Relaxed structures from a DFT study of Sb on Si's site at the 30° Shockley partial in Si (Fd-3m)

They can include metastable forms and reference structures, such as a clean host or a free molecule. Learned potentials proposed many of the starting structures, and made any amorphous part.

The defect in the dipole's cell (SbSi575, charge -1), relaxed in r2SCAN:
576
Lattice="20.5541 -18.8822 0.9265 19.5229 18.8822 -0.7957 0 0 15.3992" pbc="T T T"
Si 11.988 6.633 -0.262
Si 11.997 9.006 -0.303
Si 27.564 9.826 -0.27
Si 16.495 5.888 -0.156
Si 25.373 6.679 -0.188
Si 25.357 9.026 -0.193
Si 14.232 9.803 -0.202
Si 14.259 12.171 -0.175
Si 21.01 2.744 -0.057
Si 16.547 3.532 -0.089
Si 23.216 3.537 -0.085
Si 23.164 5.889 -0.138
Si 18.719 6.67 -0.132
Si 18.702 9.026 -0.144
Si 20.925 9.81 -0.142
Si 20.937 12.166 -0.109
Si 16.501 12.952 -0.116
Si 23.156 12.952 -0.135
Si 23.195 15.307 -0.065
Si 16.576 15.31 -0.029
Si 18.813 16.11 -0.013
Si 12.384 -0.415 0.147
Si 18.913 -0.398 0.081
Si 14.555 0.386 0.074
Si 21.115 0.391 0.056
Si 12.427 -2.781 0.272
Si 25.741 -2.739 0.261
Si 28.085 -6.668 0.412
Si 10.289 -6.035 0.437
Si 10.288 -3.726 0.44
Si 30.317 -5.845 0.521
Si 30.333 -3.453 0.472
Si 8.048 -6.725 0.554
Si 5.88 -2.774 0.673
Si 32.6 -2.705 0.837
Si 5.955 -0.394 0.853
Si 3.79 0.409 0.943
Si 39.554 -0.404 1.069
Si 37.364 0.403 1.121
Si 4.068 2.764 1.166
Si 6.337 3.527 1.249
Si 32.818 -0.363 1.279
Si 6.381 5.891 1.326
Si 33.109 3.616 1.431
Si 33.131 5.954 1.477
Si 8.63 6.643 1.523
Si 30.899 2.88 1.641
Si 28.695 6.72 1.6
Si 28.686 9.058 1.626
Si 10.876 9.833 1.586
Si 9.191 -0.625 1.722
Si 10.953 2.689 1.683
Si 13.137 5.869 1.686
Si 26.495 5.909 1.725
Si 15.355 9.028 1.736
Si 24.247 9.806 1.741
Si 24.337 2.752 1.838
Si 13.176 3.509 1.766
Si 26.533 3.558 1.774
Si 19.835 5.885 1.801
Si 15.364 6.666 1.756
Si 22.051 6.67 1.788
Si 22.032 9.022 1.779
Si 17.586 9.81 1.779
Si 17.605 12.169 1.811
Si 24.252 12.153 1.771
Si 19.835 12.955 1.826
Si 28.82 -0.37 1.925
Si 24.467 0.398 1.929
Si 17.674 2.744 1.857
Si 19.889 3.531 1.858
Si 19.893 15.312 1.904
Si 22.117 16.109 1.886
Si 15.599 -0.404 2.045
Si 22.264 -0.397 1.971
Si 11.252 0.364 2.045
Si 17.802 0.391 2.003
Si 17.966 -16.111 2.095
Si 20.192 -15.317 2.08
Si 20.177 -3.536 2.118
Si 15.729 -2.757 2.134
Si 22.39 -2.749 2.123
Si 20.243 -12.961 2.154
Si 15.822 -12.155 2.205
Si 22.473 -12.179 2.173
Si 15.824 -9.806 2.232
Si 22.49 -9.819 2.203
Si 18.041 -9.026 2.198
Si 18.019 -6.674 2.186
Si 24.71 -6.68 2.23
Si 13.574 -5.907 2.247
Si 20.236 -5.89 2.177
Si 13.532 -3.555 2.198
Si 26.895 -3.527 2.215
Si 11.386 -9.063 2.347
Si 24.723 -9.042 2.253
Si 26.939 -5.889 2.307
Si 9.174 -2.885 2.332
Si 29.117 -2.695 2.308
Si 30.881 0.62 2.251
Si 29.201 -9.857 2.407
Si 11.377 -6.726 2.373
Si 31.447 -6.667 2.474
Si 6.942 -5.956 2.499
Si 6.965 -3.618 2.548
Si 33.694 -5.904 2.661
Si 33.744 -3.538 2.741
Si 7.26 0.363 2.702
Si 36.013 -2.77 2.817
Si 2.719 -0.405 2.862
Si 0.529 0.401 2.913
Si 36.287 -0.414 3.036
Si 34.122 0.389 3.129
Si 7.482 2.703 3.157
Si 34.196 2.771 3.304
Si 32.024 6.721 3.421
Si 9.753 3.429 3.541
Si 29.782 3.721 3.532
Si 9.755 5.819 3.48
Si 29.783 6.03 3.536
Si 11.991 9.024 3.537
Si 11.989 6.644 3.582
Si 14.227 9.814 3.648
Si 27.579 9.812 3.58
Si 14.318 2.727 3.729
Si 27.64 2.781 3.696
Si 16.49 5.882 3.695
Si 23.173 5.89 3.709
Si 18.715 6.667 3.719
Si 25.381 6.688 3.656
Si 18.703 9.024 3.704
Si 25.362 9.034 3.655
Si 20.926 9.81 3.708
Si 14.248 12.184 3.673
Si 20.943 12.167 3.738
Si 16.491 12.957 3.737
Si 23.166 12.954 3.713
Si 27.683 0.414 3.819
Si 21.017 2.747 3.79
Si 16.541 3.525 3.764
Si 23.223 3.536 3.76
Si 16.547 15.316 3.817
Si 23.221 15.31 3.78
Si 18.788 16.11 3.839
Si 18.952 -0.396 3.919
Si 25.515 -0.394 3.898
Si 21.154 0.395 3.893
Si 21.278 -16.113 3.998
Si 16.882 -15.31 4.043
Si 23.521 -15.321 4.025
Si 19.054 -2.749 4.031
Si 14.445 0.38 3.955
Si 16.918 -12.955 4.111
Si 23.579 -12.963 4.101
Si 19.139 -12.171 4.088
Si 19.148 -9.815 4.119
Si 21.373 -9.033 4.125
Si 21.353 -6.677 4.11
Si 16.907 -5.893 4.112
Si 23.578 -5.897 4.139
Si 16.849 -3.541 4.059
Si 23.521 -3.54 4.067
Si 12.421 -2.778 4.13
Si 25.74 -2.741 4.101
Si 12.232 -0.433 4.053
Si 25.823 -12.19 4.168
Si 12.508 -9.83 4.244
Si 25.847 -9.823 4.191
Si 14.714 -9.028 4.166
Si 14.696 -6.68 4.16
Si 28.087 -9.042 4.304
Si 28.091 -6.664 4.255
Si 10.246 -5.914 4.294
Si 10.229 -3.554 4.304
Si 30.341 -3.455 4.279
Si 8.046 -6.724 4.406
Si 30.327 -5.843 4.359
Si 5.923 -2.793 4.516
Si 6.136 -0.431 4.64
Si 32.623 -2.729 4.658
Si 3.929 0.392 4.747
Si 30.925 0.615 4.706
Si 32.976 -0.398 5.022
Si 39.492 -0.405 4.957
Si 37.299 0.4 5.02
Si 4.088 2.756 5.005
Si 6.352 3.517 5.082
Si 33.127 3.618 5.248
Si 6.39 5.885 5.166
Si 33.138 5.955 5.321
Si 30.925 2.868 5.362
Si 8.635 6.643 5.367
Si 10.874 9.837 5.435
Si 10.925 2.675 5.548
Si 13.127 5.859 5.532
Si 28.69 6.725 5.498
Si 28.686 9.062 5.501
Si 13.161 3.494 5.617
Si 26.522 3.569 5.613
Si 19.838 5.885 5.648
Si 26.488 5.916 5.577
Si 15.357 6.66 5.604
Si 22.053 6.669 5.634
Si 15.352 9.024 5.58
Si 22.032 9.021 5.627
Si 17.585 9.806 5.626
Si 24.247 9.803 5.592
Si 24.248 12.15 5.626
Si 28.969 -0.347 5.669
Si 17.679 2.745 5.704
Si 24.33 2.754 5.693
Si 19.893 3.532 5.706
Si 17.608 12.165 5.654
Si 19.838 12.954 5.671
Si 19.9 15.311 5.738
Si 22.127 16.109 5.722
Si 22.238 -0.396 5.847
Si 17.827 0.393 5.825
Si 24.432 0.401 5.816
Si 20.183 -15.317 5.936
Si 15.633 -0.405 5.852
Si 17.954 -16.113 5.953
Si 20.238 -12.96 6.007
Si 15.825 -12.153 6.049
Si 22.469 -12.174 6.025
Si 18.041 -9.025 6.049
Si 18.018 -6.674 6.04
Si 20.234 -5.891 6.028
Si 13.539 -3.558 6.047
Si 20.17 -3.537 5.966
Si 15.736 -2.757 5.978
Si 22.38 -2.748 5.966
Si 11.097 0.345 5.994
Si 15.825 -9.805 6.082
Si 22.49 -9.815 6.053
Si 24.724 -9.035 6.103
Si 24.715 -6.672 6.077
Si 13.579 -5.91 6.09
Si 26.947 -5.877 6.147
Si 26.909 -3.511 6.053
Si 29.141 -2.679 6.109
Si 11.386 -9.065 6.172
Si 11.381 -6.729 6.174
Si 29.202 -9.858 6.253
Si 31.441 -6.661 6.322
Si 9.148 -2.874 6.31
Si 6.936 -5.959 6.354
Si 6.947 -3.623 6.428
Si 33.685 -5.897 6.519
Si 33.727 -3.527 6.601
Si 35.992 -2.761 6.676
Si 2.78 -0.404 6.657
Si 0.588 0.401 6.72
Si 7.096 0.391 6.655
Si 36.15 -0.397 6.931
Si 9.147 -0.622 6.966
Si 33.942 0.428 7.033
Si 7.453 2.72 7.027
Si 34.155 2.79 7.159
Si 9.748 5.824 7.333
Si 32.026 6.722 7.266
Si 9.737 3.437 7.396
Si 29.841 3.549 7.366
Si 29.827 5.91 7.378
Si 11.988 6.635 7.429
Si 11.996 9.01 7.375
Si 27.564 9.826 7.431
Si 27.638 2.798 7.527
Si 16.495 5.888 7.543
Si 25.373 6.68 7.511
Si 25.357 9.027 7.507
Si 14.23 9.808 7.494
Si 14.256 12.177 7.515
Si 27.815 0.461 7.586
Si 14.33 2.731 7.574
Si 21.01 2.745 7.642
Si 16.548 3.532 7.611
Si 23.216 3.538 7.613
Si 23.164 5.89 7.561
Si 18.719 6.67 7.568
Si 18.702 9.026 7.554
Si 20.925 9.81 7.557
Si 20.937 12.166 7.589
Si 16.499 12.953 7.58
Si 23.156 12.952 7.564
Si 16.574 15.312 7.646
Si 23.195 15.307 7.634
Si 25.616 -0.386 7.713
Si 18.812 16.109 7.677
Si 21.292 -16.114 7.84
Si 12.384 -0.415 7.847
Si 18.913 -0.398 7.78
Si 14.555 0.386 7.774
Si 21.115 0.392 7.754
Si 16.86 -15.314 7.896
Si 23.533 -15.324 7.865
Si 23.585 -12.965 7.944
Si 19.133 -12.173 7.94
Si 16.845 -3.54 7.912
Si 23.511 -3.535 7.906
Si 19.051 -2.751 7.884
Si 25.728 -2.738 7.925
Si 16.909 -12.957 7.963
Si 25.828 -12.197 8.012
Si 19.148 -9.816 7.969
Si 25.847 -9.828 8.037
Si 14.709 -9.032 8.017
Si 21.373 -9.033 7.975
Si 14.686 -6.683 8.013
Si 21.357 -6.676 7.959
Si 16.898 -5.893 7.964
Si 23.583 -5.893 7.986
Si 12.428 -2.782 7.973
Si 12.493 -9.815 8.093
Si 28.083 -6.666 8.1
Si 10.289 -6.035 8.137
Si 10.289 -3.726 8.14
Si 30.329 -3.446 8.095
Si 28.086 -9.046 8.151
Si 30.315 -5.839 8.208
Si 8.049 -6.725 8.255
Si 5.88 -2.774 8.373
Si 32.595 -2.705 8.526
Si 5.955 -0.394 8.552
Si 3.791 0.409 8.642
Si 39.553 -0.405 8.764
Si 37.363 0.403 8.813
Si 4.067 2.763 8.865
Si 6.337 3.525 8.948
Si 32.817 -0.365 8.973
Si 6.38 5.889 9.025
Si 33.108 3.617 9.123
Si 33.13 5.955 9.174
Si 8.629 6.641 9.221
Si 30.899 2.881 9.34
Si 28.695 6.719 9.3
Si 28.686 9.057 9.327
Si 10.882 9.811 9.274
Si 9.191 -0.625 9.422
Si 10.952 2.69 9.382
Si 13.136 5.872 9.381
Si 26.495 5.908 9.423
Si 15.354 9.029 9.431
Si 24.248 9.805 9.442
Si 24.337 2.754 9.536
Si 13.176 3.511 9.463
Si 26.532 3.558 9.469
Si 19.835 5.885 9.5
Si 15.364 6.667 9.454
Si 22.051 6.67 9.488
Si 22.032 9.022 9.478
Si 17.585 9.811 9.477
Si 17.605 12.17 9.507
Si 24.252 12.152 9.471
Si 19.835 12.956 9.524
Si 28.791 -0.3 9.594
Si 24.466 0.401 9.624
Si 17.675 2.744 9.557
Si 19.89 3.531 9.558
Si 19.889 15.312 9.598
Si 22.115 16.108 9.583
Si 15.6 -0.404 9.745
Si 22.264 -0.396 9.67
Si 11.251 0.364 9.744
Si 17.803 0.392 9.703
Si 17.965 -16.111 9.791
Si 20.192 -15.318 9.778
Si 20.179 -3.535 9.817
Si 15.731 -2.756 9.835
Si 22.393 -2.747 9.819
Si 28.994 -2.623 9.805
Si 20.242 -12.961 9.853
Si 15.822 -12.155 9.903
Si 22.472 -12.18 9.872
Si 15.824 -9.807 9.931
Si 22.488 -9.82 9.902
Si 18.041 -9.026 9.897
Si 18.02 -6.674 9.886
Si 24.705 -6.682 9.928
Si 13.574 -5.907 9.947
Si 20.237 -5.889 9.876
Si 13.533 -3.555 9.899
Si 26.83 -3.536 9.89
Si 30.883 0.617 9.947
Si 11.386 -9.063 10.047
Si 24.721 -9.045 9.95
Si 26.936 -5.895 9.996
Si 9.173 -2.885 10.032
Si 29.199 -9.86 10.101
Si 11.377 -6.726 10.073
Si 31.462 -6.696 10.14
Si 6.942 -5.956 10.198
Si 6.964 -3.618 10.248
Si 33.701 -5.909 10.364
Si 33.781 -3.541 10.407
Si 7.26 0.363 10.401
Si 36.041 -2.768 10.504
Si 2.718 -0.405 10.56
Si 0.527 0.4 10.611
Si 36.292 -0.411 10.732
Si 34.131 0.406 10.812
Si 7.482 2.703 10.857
Si 34.2 2.783 10.998
Si 32.024 6.72 11.12
Si 9.752 3.429 11.24
Si 29.784 3.719 11.233
Si 9.755 5.819 11.18
Si 29.784 6.028 11.237
Si 11.994 9.018 11.236
Si 11.991 6.64 11.281
Si 14.23 9.809 11.348
Si 27.578 9.812 11.28
Si 14.317 2.73 11.428
Si 27.636 2.789 11.397
Si 16.49 5.883 11.394
Si 23.173 5.889 11.41
Si 18.715 6.668 11.418
Si 25.383 6.683 11.358
Si 18.701 9.025 11.404
Si 25.362 9.031 11.356
Si 20.925 9.811 11.407
Si 14.256 12.178 11.373
Si 20.942 12.168 11.437
Si 16.496 12.956 11.437
Si 23.165 12.954 11.412
Si 27.673 0.425 11.522
Si 21.018 2.746 11.49
Si 16.54 3.525 11.463
Si 23.224 3.536 11.461
Si 16.554 15.315 11.517
Si 23.217 15.31 11.479
Si 18.792 16.109 11.538
Si 18.954 -0.396 11.619
Si 25.507 -0.388 11.597
Si 21.156 0.394 11.594
Si 21.276 -16.115 11.697
Si 16.887 -15.307 11.74
Si 23.519 -15.325 11.724
Si 19.059 -2.749 11.732
Si 14.444 0.382 11.654
Si 16.92 -12.952 11.81
Si 23.575 -12.968 11.8
Si 19.14 -12.17 11.787
Si 19.149 -9.814 11.819
Si 21.374 -9.033 11.825
Si 21.354 -6.676 11.81
Si 16.907 -5.893 11.812
Si 23.58 -5.896 11.839
Si 16.852 -3.541 11.759
Si 23.519 -3.54 11.768
Si 12.421 -2.777 11.829
Si 25.735 -2.733 11.804
Si 12.232 -0.432 11.753
Si 25.818 -12.201 11.868
Si 12.509 -9.831 11.943
Si 25.835 -9.837 11.89
Si 14.715 -9.029 11.866
Si 14.697 -6.68 11.86
Sb 30.358 -3.455 11.934
Si 28.076 -9.07 12.004
Si 28.053 -6.7 11.957
Si 10.246 -5.914 11.994
Si 10.229 -3.554 12.004
Si 8.046 -6.724 12.106
Si 30.329 -6.053 12.074
Si 5.92 -2.793 12.215
Si 6.134 -0.431 12.34
Si 32.831 -2.675 12.381
Si 3.927 0.391 12.446
Si 30.925 0.605 12.402
Si 39.493 -0.405 12.656
Si 33.008 -0.344 12.73
Si 37.301 0.401 12.719
Si 4.086 2.754 12.705
Si 6.35 3.514 12.783
Si 33.129 3.616 12.949
Si 6.388 5.881 12.868
Si 33.137 5.954 13.021
Si 30.926 2.862 13.063
Si 8.634 6.637 13.069
Si 10.881 9.806 13.148
Si 10.924 2.675 13.248
Si 13.126 5.862 13.235
Si 28.69 6.724 13.198
Si 28.685 9.061 13.2
Si 13.16 3.496 13.318
Si 26.526 3.561 13.324
Si 19.837 5.885 13.348
Si 26.49 5.911 13.281
Si 15.357 6.659 13.305
Si 22.053 6.669 13.334
Si 15.353 9.022 13.282
Si 22.031 9.021 13.327
Si 17.585 9.806 13.326
Si 24.247 9.802 13.291
Si 24.247 12.15 13.325
Si 28.957 -0.322 13.382
Si 17.679 2.745 13.403
Si 24.331 2.753 13.395
Si 19.893 3.531 13.405
Si 17.609 12.165 13.356
Si 19.839 12.954 13.371
Si 19.897 15.312 13.443
Si 22.125 16.109 13.423
Si 22.241 -0.398 13.549
Si 17.827 0.393 13.525
Si 24.434 0.4 13.523
Si 20.184 -15.317 13.636
Si 15.633 -0.404 13.551
Si 17.954 -16.111 13.652
Si 20.238 -12.959 13.707
Si 15.826 -12.153 13.75
Si 22.469 -12.175 13.725
Si 18.042 -9.025 13.749
Si 18.018 -6.673 13.74
Si 20.235 -5.891 13.729
Si 13.539 -3.558 13.747
Si 20.175 -3.537 13.669
Si 15.736 -2.757 13.677
Si 22.389 -2.749 13.674
Si 11.097 0.345 13.694
Si 15.825 -9.805 13.782
Si 22.489 -9.815 13.754
Si 24.724 -9.038 13.804
Si 24.713 -6.673 13.779
Si 13.579 -5.91 13.789
Si 26.879 -3.517 13.767
Si 11.387 -9.066 13.872
Si 11.381 -6.73 13.874
Si 26.948 -5.883 13.86
Si 29.199 -9.864 13.958
Si 9.146 -2.873 14.009
Si 29.072 -2.624 13.957
Si 31.459 -6.702 14.063
Si 6.936 -5.959 14.053
Si 6.946 -3.622 14.127
Si 33.698 -5.91 14.222
Si 33.774 -3.543 14.349
Si 36.024 -2.762 14.39
Si 2.779 -0.404 14.357
Si 0.587 0.4 14.421
Si 7.095 0.391 14.355
Si 36.159 -0.394 14.634
Si 9.146 -0.622 14.666
Si 7.452 2.72 14.727
Si 33.958 0.443 14.754
Si 34.162 2.802 14.866
Si 9.748 5.822 15.036
Si 32.026 6.719 14.968
Si 9.737 3.436 15.097
Si 29.841 3.547 15.068
Si 29.827 5.909 15.077
Si 27.643 2.786 15.242
Si 27.826 0.444 15.328
Si 14.33 2.731 15.274
Si 25.621 -0.39 15.419
Si 21.291 -16.114 15.54
Si 16.866 -15.309 15.597
Si 23.532 -15.324 15.565
Si 23.584 -12.965 15.644
Si 19.135 -12.171 15.64
Si 16.844 -3.54 15.611
Si 23.521 -3.535 15.618
Si 19.051 -2.751 15.583
Si 16.912 -12.953 15.663
Si 25.828 -12.198 15.713
Si 19.149 -9.814 15.669
Si 25.847 -9.829 15.739
Si 14.709 -9.033 15.717
Si 21.374 -9.032 15.676
Si 14.686 -6.684 15.713
Si 21.358 -6.675 15.66
Si 16.898 -5.893 15.663
Si 23.583 -5.893 15.69
Si 12.493 -9.816 15.793
Si 28.086 -9.047 15.856
